Relaxed structures from a DFT study of randomly placed Si atoms on Ni sites in Ni2Si (Pnma); 6.2 per 100 lattice sites, or 9% of the Ni sites

They can include metastable forms, forms that only their symmetry keeps from distorting, and reference structures, such as a clean host or a free molecule. Many lattices were held, and may come from another functional. Learned potentials proposed many of the starting structures, and made any amorphous part.

A periodic cell (116 Ni and 76 Si atoms), relaxed in PBEsol with the lattice free:
192
Lattice="-9.6362 -3.689 -7.1528 -9.7084 3.6406 7.2829 0.0719 11.202 -7.3267" pbc="T T T"
Ni -9.34 6.582 -12.938
Si -8.207 8.494 -11.7
Ni -10.516 4.602 -11.364
Ni -10.618 8.559 -11.296
Ni -8.853 6.669 -10.477
Si -11.152 6.569 -10.313
Si -6.162 6.573 -10.037
Si -10.803 2.929 -9.846
Ni -12.294 4.714 -9.465
Ni -7.453 4.746 -9.452
Ni -7.423 8.463 -9.367
Ni -12.372 8.378 -9.349
Ni -4.959 8.401 -8.887
Ni -9.946 4.947 -8.751
Ni -9.886 0.985 -8.693
Ni -9.962 8.208 -8.679
Ni -14.709 8.661 -8.545
Si -8.664 2.999 -8.3
Si -8.424 6.589 -8.23
Si -3.865 10.315 -8.183
Si -13.806 6.617 -8.13
Si -8.766 -0.901 -7.994
Si -8.681 10.153 -8.039
Ni -1.582 10.268 -7.905
Si -11.386 6.542 -7.772
Ni -6.219 6.508 -7.694
Si -13.19 10.21 -7.74
Ni -11.17 2.873 -7.596
Ni -6.371 10.266 -7.629
Ni -6.347 2.803 -7.497
Ni -16.277 10.263 -7.476
Ni -10.961 10.253 -7.483
Si -12.746 1.108 -7.096
Ni -12.906 4.817 -7.005
Ni -8.046 4.765 -6.985
Ni -3.162 8.441 -7.041
Si -7.865 1.103 -6.859
Ni -8.02 8.333 -6.858
Ni -12.784 8.229 -6.78
Ni -17.779 8.316 -6.765
Si -5.639 8.378 -6.632
Si -10.624 -2.856 -6.476
Si -15.346 4.538 -6.378
Si -10.462 4.697 -6.411
Si -5.73 4.723 -6.369
Si -10.435 1.047 -6.326
Si -10.423 8.36 -6.282
Si -15.454 8.49 -6.318
Ni -13.984 2.717 -5.921
Ni -4.276 6.552 -5.887
Ni -9.187 2.833 -5.838
Ni -4.53 10.204 -5.815
Ni -4.505 2.904 -5.727
Ni -9.279 10.317 -5.696
Ni -14.264 10.354 -5.732
Ni -9.535 -0.951 -5.584
Ni -14.343 6.519 -5.61
Ni -9.147 6.534 -5.467
Ni -2.107 10.288 -5.455
Si -1.988 6.503 -5.448
Ni -11.731 6.428 -5.326
Si -11.843 -1.003 -5.247
Si -16.662 6.449 -5.235
Ni -6.667 6.689 -5.17
Ni -7.038 -0.792 -5.051
Ni -11.681 2.822 -5.118
Ni -11.825 10.083 -5.132
Ni -6.853 10.213 -5.078
Ni -6.89 2.613 -5.031
Ni -16.661 10.241 -4.982
Si -13.131 4.644 -4.711
Si -7.906 4.62 -4.677
Si -3.202 8.45 -4.649
Si -8.413 0.966 -4.454
Si -3.386 4.704 -4.528
Si -8.175 8.421 -4.542
Si -3.397 11.922 -4.515
Si -12.999 12.037 -4.474
Si -8.166 12.096 -4.492
Si -12.989 1.039 -4.363
Si -13.1 8.248 -4.44
Si -17.936 8.451 -4.401
Ni -10.156 4.637 -4.196
Si -5.604 8.414 -4.078
Ni -10.485 12.022 -4.091
Ni -10.709 0.671 -3.993
Ni -5.664 4.645 -4.009
Ni -15.496 4.743 -3.973
Ni -15.432 8.219 -4.006
Ni -10.453 8.245 -3.989
Ni -15.289 12.074 -4.028
Ni -5.513 0.919 -3.941
Ni -5.687 12.129 -3.855
Ni -15.199 0.869 -3.625
Ni -4.202 6.661 -3.416
Ni -3.919 2.854 -3.283
Ni -18.227 6.418 -3.316
Ni -13.632 10.148 -3.278
Ni -8.747 10.208 -3.255
Ni -4.138 10.153 -3.31
Ni -3.935 -0.922 -3.212
Ni -13.521 2.963 -3.208
Ni -8.693 -0.807 -3.086
Ni -8.567 2.804 -3.127
Ni -13.607 6.307 -3.146
Si -8.896 6.382 -3.133
Si -10.986 2.736 -2.893
Si -11.315 6.41 -2.919
Si -13.78 -0.961 -2.793
Si -1.523 2.895 -2.795
Si -11.053 10.147 -2.816
Si -6.224 -0.952 -2.749
Si -6.201 2.862 -2.681
Si -6.43 10.254 -2.677
Si -15.847 2.82 -2.63
Si -6.341 6.328 -2.631
Si -15.879 6.476 -2.494
Si -10.99 -0.989 -2.41
Ni -2.642 4.917 -2.286
Ni -7.642 8.139 -2.161
Ni -12.314 8.308 -2.168
Ni -12.275 12.013 -2.217
Ni -12.404 0.876 -2.053
Ni -2.71 0.984 -2.081
Ni -7.507 12.083 -2.039
Ni -17.162 4.619 -1.874
Si -7.552 0.971 -1.83
Ni -17.113 1.062 -1.82
Si -12.42 4.525 -1.835
Ni -10.136 4.699 -1.809
Ni -5.228 8.428 -1.737
Ni -7.612 4.606 -1.625
Ni -9.894 11.993 -1.622
Ni -9.853 0.945 -1.545
Ni -5.278 0.898 -1.476
Ni -14.686 4.562 -1.47
Ni -4.992 4.627 -1.48
Ni -9.953 8.241 -1.519
Ni -14.714 8.31 -1.525
Si -3.866 6.703 -1.162
Ni -14.732 0.608 -1.131
Si -3.944 2.694 -1.004
Si -13.421 10.165 -0.969
Si -8.695 10.125 -0.934
Si -8.808 13.899 -0.875
Si -13.661 2.572 -0.725
Si -8.934 2.912 -0.744
Si -13.604 6.521 -0.721
Si -8.853 6.395 -0.64
Ni -11.246 2.828 -0.435
Ni -11.264 6.354 -0.366
Ni -11.147 10.159 -0.393
Ni -1.671 2.896 -0.33
Ni -6.355 6.383 -0.333
Ni -6.425 10.217 -0.312
Ni -16.126 2.836 -0.243
Ni -6.299 2.832 -0.208
Ni -8.108 0.996 0.39
Ni -3.401 1.011 0.432
Ni -13.006 4.55 0.413
Ni -12.761 8.314 0.377
Ni -8.082 8.294 0.395
Ni -17.95 0.927 0.551
Ni -12.725 0.927 0.558
Si -10.537 12.139 0.634
Si -7.849 4.589 0.708
Si -10.445 8.155 0.791
Si -10.493 1.007 0.915
Si -15.726 0.921 1.034
Si -15.249 4.58 1.049
Si -10.798 4.6 1.012
Si -5.826 0.93 1.064
Si -5.511 4.52 1.113
Ni -9.386 10.165 1.491
Ni -14.28 2.615 1.594
Ni -9.355 2.95 1.574
Ni -9.303 6.247 1.642
Ni -11.832 2.719 2.135
Ni -4.491 2.691 2.109
Ni -11.797 6.514 2.128
Ni -7.002 2.78 2.248
Ni -6.827 6.314 2.153
Si -12.991 4.603 2.822
Si -8.245 8.111 2.765
Si -8.188 4.629 3.159
Ni -10.588 8.482 3.16
Ni -10.579 4.621 3.31
Ni -8.89 2.7 4.09
Ni -8.964 6.494 4.155
Si -11.182 2.717 4.431
Si -6.571 2.781 4.659
Ni -9.973 4.574 5.722

A periodic cell (116 Ni and 76 Si atoms), relaxed in PBEsol with the lattice free:
192
Lattice="4.8994 -11.1034 -0.0401 9.7182 7.3663 0.0267 0.0002 0.0505 14.4211" pbc="T T T"
Ni 6.353 -2.852 0.29
Si 6.441 -6.389 0.35
Ni 1.591 -2.74 0.425
Ni 1.501 0.947 0.377
Ni 11.058 -2.852 0.51
Ni 11.074 0.808 0.524
Si 8.903 -6.506 0.631
Si 8.652 -2.81 0.575
Si 8.651 0.944 0.64
Ni 6.366 1.041 0.581
Ni 6.376 4.701 0.656
Si 3.61 -6.439 0.874
Si 13.504 -2.804 0.881
Si 3.882 -2.724 0.873
Si 8.691 4.616 0.902
Si 3.743 0.931 1.092
Ni 5.018 -8.218 1.308
Ni 5.127 -4.739 1.457
Ni 9.916 2.787 1.475
Ni 9.874 6.473 1.486
Ni 4.977 2.777 1.697
Ni 7.386 -8.131 1.763
Ni 7.656 -4.641 1.794
Si 10.011 -4.611 1.822
Si 10.01 -0.987 1.782
Ni 5.137 -0.93 1.773
Ni 7.69 -0.934 1.774
Ni 12.331 -4.64 2.144
Ni 2.658 -4.533 2.092
Ni 2.591 -0.92 2.073
Ni 12.317 -0.946 2.096
Ni 7.506 2.774 2.142
Si 6.416 -2.855 2.587
Si 1.306 -2.778 2.741
Si 1.336 0.962 2.659
Si 6.32 -6.399 2.837
Si 6.495 0.861 2.836
Si 11.329 1.009 2.926
Si 11.344 -2.787 3.047
Ni 9.004 0.947 2.957
Si 6.346 4.514 2.99
Ni 8.843 -6.399 3.095
Ni 8.877 -2.764 3.068
Ni 4.015 -6.45 3.187
Ni 4.078 -2.763 3.205
Ni 13.705 -2.795 3.231
Ni 8.77 4.593 3.294
Ni 4.162 0.745 3.365
Ni 5.716 -8.323 3.882
Si 8.124 -8.365 3.953
Ni 5.756 -4.558 3.994
Ni 0.79 -0.919 3.976
Ni 10.595 -0.892 4.031
Ni 10.511 -4.662 4.093
Si 5.56 -1.078 4.121
Si 8.195 -0.809 4.105
Ni 10.446 2.749 4.067
Ni 5.751 2.607 4.155
Si 8.126 -4.512 4.309
Si 3.099 -1.022 4.372
Si 13.166 -4.669 4.521
Si 3.498 -4.613 4.456
Si 13.192 -0.919 4.511
Si 8.173 2.643 4.475
Ni 7.052 -2.608 4.981
Ni 2.19 0.98 5.045
Ni 7.191 -6.514 5.065
Ni 2.161 -2.886 5.069
Ni 12.002 -2.792 5.211
Ni 11.958 0.944 5.194
Si 9.479 -6.499 5.282
Ni 6.967 4.573 5.265
Ni 6.745 0.73 5.536
Ni 9.353 0.759 5.56
Si 4.418 0.972 5.59
Ni 4.687 -10.158 5.68
Ni 4.727 -6.424 5.675
Ni 4.649 -2.708 5.719
Ni 9.504 -2.693 5.66
Ni 9.479 4.552 5.758
Si 5.948 -8.305 6.272
Si 6.011 -4.576 6.301
Si 0.966 -0.944 6.333
Si 10.851 -0.889 6.396
Si 10.743 2.691 6.403
Si 10.808 -4.637 6.456
Si 5.847 2.864 6.487
Si 8.113 -1.017 6.57
Ni 8.313 -8.413 6.694
Ni 8.395 -4.709 6.675
Ni 13.089 -4.656 6.835
Ni 3.342 -4.598 6.789
Si 5.578 -0.919 6.754
Ni 13.13 -0.91 6.838
Ni 3.273 -0.798 6.773
Ni 8.18 2.648 6.836
Ni 6.573 -6.456 7.502
Ni 6.759 -2.741 7.469
Ni 1.643 -2.76 7.589
Ni 11.394 -2.763 7.583
Ni 1.579 0.929 7.553
Ni 11.495 0.907 7.707
Si 8.903 -6.55 7.848
Ni 6.624 4.601 7.777
Si 6.691 1.013 7.885
Si 3.893 -2.695 8.045
Si 9.139 0.864 7.969
Si 4.053 -6.421 8.053
Si 9.028 -2.874 8.056
Si 13.685 -2.793 8.055
Si 8.867 4.575 8.073
Si 3.736 0.948 8.275
Ni 5.233 -8.32 8.617
Ni 5.227 -4.486 8.553
Ni 5.214 2.645 8.723
Ni 10.089 2.761 8.733
Ni 10.026 6.447 8.714
Ni 10.102 -4.791 8.762
Ni 10.203 -0.954 8.83
Ni 7.772 -0.868 8.916
Ni 5.314 -0.632 9.044
Ni 7.682 -4.715 9.202
Ni 7.7 -8.136 9.256
Ni 2.792 -4.61 9.325
Ni 12.535 -4.585 9.344
Ni 2.735 -0.943 9.272
Ni 7.657 2.756 9.327
Ni 12.577 -0.945 9.385
Si 6.237 -6.427 9.773
Si 6.521 -2.734 9.767
Si 11.246 -2.8 9.85
Si 1.522 0.958 9.898
Si 1.513 -2.798 9.954
Si 11.328 0.89 10.072
Si 6.634 4.633 10.109
Si 9.125 -6.441 10.238
Ni 4.194 -2.723 10.344
Si 6.599 0.974 10.296
Ni 13.911 -2.785 10.387
Ni 8.903 -2.746 10.364
Ni 9.018 0.916 10.354
Ni 4.079 -6.396 10.473
Ni 8.978 4.569 10.459
Ni 3.984 0.96 10.584
Ni 5.818 -4.571 11.011
Ni 5.787 -8.266 11.077
Ni 10.738 -4.535 11.241
Ni 0.869 -0.937 11.183
Ni 10.823 -1.083 11.283
Si 5.601 -0.977 11.341
Ni 10.574 2.729 11.255
Ni 5.689 2.855 11.261
Si 8.168 -4.573 11.532
Si 8.069 -8.211 11.567
Si 13.214 -4.682 11.626
Si 3.166 -0.985 11.593
Si 8.441 -0.861 11.559
Si 3.512 -4.562 11.675
Si 13.242 -0.893 11.678
Si 8.246 2.74 11.695
Ni 7.005 -2.622 12.152
Ni 2.159 -2.834 12.329
Ni 2.119 0.945 12.33
Ni 11.926 0.947 12.412
Ni 9.325 -6.458 12.527
Ni 6.843 -6.434 12.471
Ni 7.003 4.635 12.467
Ni 6.727 0.875 12.557
Si 11.887 -2.792 12.676
Ni 9.546 -2.814 12.827
Ni 4.586 -2.506 12.846
Si 4.417 0.978 12.839
Ni 14.213 -2.83 12.909
Ni 9.413 1.036 12.874
Ni 9.465 4.654 13.001
Ni 4.558 -6.47 13.145
Si 5.683 -4.453 13.308
Si 5.8 -8.379 13.428
Si 10.539 -4.782 13.563
Si 0.976 -0.882 13.568
Si 10.504 -0.836 13.568
Si 10.742 2.793 13.618
Si 5.751 2.954 13.719
Ni 8.02 -4.675 13.787
Ni 8.038 -0.902 13.76
Ni 8.274 -8.405 13.906
Si 5.721 -0.814 13.95
Ni 12.877 -4.613 14.008
Ni 3.315 -4.489 14.013
Ni 12.818 -0.971 14.002
Ni 8.022 2.885 14.012
Ni 3.288 -0.754 14.051

A periodic cell (116 Ni and 76 Si atoms), relaxed in PBEsol with the lattice free:
192
Lattice="-9.7515 -7.3575 -0.0765 -9.7513 7.3571 -0.0808 -0.1115 0.0034 -14.5072" pbc="T T T"
Ni -13.152 0.957 -14.352
Ni -13.183 -2.808 -14.212
Ni -8.352 -2.746 -14.157
Ni -8.329 0.95 -14.169
Ni -18.025 0.904 -14.13
Si -12.996 4.634 -14.091
Ni -3.372 0.932 -14.049
Ni -8.251 4.615 -14.048
Si -15.639 -2.849 -13.909
Si -15.647 1.063 -13.944
Si -10.887 -2.78 -13.793
Si -5.983 0.89 -13.817
Si -10.894 0.96 -13.779
Si -10.833 -6.494 -13.703
Si -10.597 4.705 -13.721
Si -6.162 -2.746 -13.569
Ni -14.437 2.946 -13.246
Ni -4.7 -1.046 -13.088
Ni -14.626 -0.896 -13.1
Ni -9.69 -0.91 -13.071
Ni -9.645 -4.63 -13.047
Ni -4.76 2.722 -13.05
Ni -9.667 2.781 -12.966
Si -16.92 -0.907 -12.771
Ni -9.476 6.476 -12.794
Ni -12.171 -0.92 -12.61
Ni -7.231 -0.854 -12.611
Ni -12.121 2.772 -12.55
Ni -7.182 -4.637 -12.528
Ni -12.08 -4.547 -12.477
Ni -7.224 2.757 -12.456
Ni -2.295 -0.966 -12.442
Si -13.506 0.943 -12.13
Si -13.403 -2.752 -11.9
Si -8.49 0.929 -11.921
Si -8.321 -2.738 -11.782
Si -3.433 0.926 -11.711
Si -18.214 0.971 -11.718
Ni -5.698 0.952 -11.566
Si -8.446 4.542 -11.612
Si -13.255 4.589 -11.614
Ni -10.573 -2.803 -11.524
Ni -15.752 -2.619 -11.536
Ni -15.781 0.792 -11.476
Ni -10.744 0.883 -11.458
Ni -10.759 -6.416 -11.323
Ni -5.835 -2.821 -11.318
Ni -10.706 4.67 -11.331
Ni -13.879 -0.887 -10.643
Ni -13.899 2.631 -10.628
Ni -9.017 -4.521 -10.478
Si -11.424 -1.054 -10.479
Si -6.513 -0.869 -10.462
Ni -4.114 -0.883 -10.497
Ni -8.993 -0.811 -10.503
Ni -4.087 2.807 -10.529
Ni -8.996 2.593 -10.377
Si -11.357 2.785 -10.383
Ni -9.114 6.447 -10.336
Si -6.433 2.764 -10.232
Si -6.49 -4.605 -10.099
Si -11.372 -4.499 -10.146
Si -16.198 -0.95 -10.005
Si -1.634 -0.903 -9.979
Si -12.788 0.866 -9.61
Ni -17.413 0.917 -9.504
Ni -7.668 -2.644 -9.367
Ni -12.525 4.5 -9.383
Ni -7.717 4.562 -9.391
Ni -2.804 0.973 -9.333
Si -7.916 0.898 -9.24
Ni -15.071 -2.858 -9.101
Ni -12.655 -2.647 -9.145
Ni -5.529 0.788 -9.074
Ni -10.187 -2.686 -8.999
Ni -5.213 -2.633 -8.892
Ni -14.954 0.893 -8.948
Ni -10.612 1.011 -8.894
Ni -10.075 -6.359 -8.82
Ni -10.138 4.506 -8.758
Si -4.112 2.643 -8.216
Si -13.962 2.83 -8.206
Si -8.837 -4.509 -8.134
Si -14.04 -1.035 -8.135
Si -3.856 -0.843 -8.148
Si -8.866 6.452 -8.097
Si -11.501 -0.992 -7.964
Si -9.026 -0.974 -8.039
Si -8.886 2.774 -7.976
Si -6.558 -1.06 -7.944
Ni -11.425 -4.506 -7.762
Si -11.564 2.907 -7.785
Ni -6.513 -4.628 -7.731
Ni -16.297 -0.98 -7.702
Ni -6.513 2.772 -7.729
Ni -1.577 -0.884 -7.612
Ni -12.747 0.878 -7.263
Ni -17.937 0.952 -6.999
Ni -13.04 4.648 -6.952
Ni -8.022 0.851 -6.89
Si -12.877 -2.88 -6.816
Ni -7.934 -2.74 -6.774
Ni -3.224 0.949 -6.827
Ni -8.229 4.624 -6.839
Si -5.595 0.992 -6.7
Si -10.704 -6.371 -6.475
Si -5.593 -2.905 -6.452
Si -10.372 -2.768 -6.488
Si -15.688 0.85 -6.521
Si -15.725 -2.799 -6.441
Si -10.458 0.886 -6.408
Si -10.637 4.675 -6.36
Ni -14.28 2.537 -5.91
Ni -4.5 2.907 -5.762
Ni -9.485 6.536 -5.763
Ni -9.402 -4.621 -5.726
Ni -14.235 -1.076 -5.72
Ni -11.753 -1.025 -5.7
Ni -4.592 -0.841 -5.652
Ni -9.199 -0.933 -5.597
Ni -9.381 2.746 -5.648
Si -6.893 -0.902 -5.468
Ni -11.861 2.817 -5.446
Ni -11.828 -4.553 -5.25
Ni -16.823 -0.941 -5.252
Ni -6.972 -4.616 -5.203
Ni -2.129 -0.963 -5.08
Ni -6.907 2.575 -5.129
Si -12.962 0.861 -4.791
Si -18.003 0.922 -4.583
Si -13.181 4.609 -4.634
Si -8.253 4.551 -4.467
Si -12.981 -2.772 -4.387
Si -8.284 -2.833 -4.41
Si -3.12 0.943 -4.447
Si -8.366 0.969 -4.359
Ni -15.282 0.81 -4.254
Si -5.497 1.015 -4.157
Ni -10.551 -6.426 -4.055
Ni -15.445 -2.722 -4.109
Ni -10.583 -2.728 -4.058
Ni -5.805 -2.655 -4.076
Ni -10.707 0.886 -4.094
Ni -10.604 4.568 -4.052
Ni -13.685 2.756 -3.461
Si -13.961 -0.914 -3.262
Ni -8.923 6.44 -3.255
Ni -8.899 -4.645 -3.194
Ni -4 -0.897 -3.227
Ni -4.053 2.726 -3.244
Ni -8.998 2.821 -3.154
Ni -8.875 -0.929 -3.148
Si -6.335 -4.74 -2.987
Si -16.345 -0.884 -2.933
Si -6.515 -0.791 -2.852
Si -11.176 -4.581 -2.798
Si -11.095 -0.938 -2.769
Si -1.493 -0.941 -2.76
Si -11.314 2.759 -2.811
Si -6.42 2.855 -2.773
Ni -12.537 0.743 -2.361
Ni -7.491 -2.795 -2.154
Ni -12.452 -2.69 -2.164
Ni -17.339 0.966 -2.102
Ni -7.665 0.999 -2.07
Ni -2.674 0.95 -2.066
Ni -7.604 4.629 -2.051
Si -5.203 -2.728 -1.854
Ni -12.652 4.591 -1.945
Ni -14.905 0.823 -1.758
Ni -5.207 0.96 -1.781
Ni -14.874 -2.739 -1.663
Ni -10.103 0.985 -1.564
Ni -10.047 4.662 -1.601
Ni -10.008 -6.474 -1.509
Ni -9.979 -2.793 -1.549
Si -13.695 2.661 -1.105
Si -8.791 -0.89 -0.858
Si -3.996 -0.767 -0.88
Si -3.912 2.723 -0.882
Si -8.796 6.437 -0.853
Si -8.743 -4.622 -0.844
Si -13.686 -0.95 -0.791
Si -8.847 2.804 -0.827
Ni -6.336 -4.437 -0.591
Ni -11.363 -4.645 -0.471
Ni -6.358 -1.014 -0.522
Ni -16.238 -0.913 -0.496
Ni -11.365 -0.93 -0.498
Ni -6.52 2.722 -0.473
Ni -1.709 -0.941 -0.424
Ni -11.383 2.9 -0.447
